Relaxed crystal structures

NaZnP (P4/nmm), relaxed in r2SCAN:
{"group": "P4/nmm", "origin": 2, "cell": {"a": 4.03, "c": 6.863}, "sites": [["Na", "2c", 0.25, 0.25, 0.3553], ["Zn", "2a", 0.75, 0.25, 0], ["P", "2c", 0.25, 0.25, 0.7885]]}

NaLiS (P4/nmm), no spin, relaxed in r2SCAN:
{"group": "P4/nmm", "origin": 2, "cell": {"a": 4.011, "c": 6.495}, "sites": [["Na", "2c", 0.25, 0.25, 0.3509], ["Li", "2a", 0.75, 0.25, 0], ["S", "2c", 0.25, 0.25, 0.783]]}
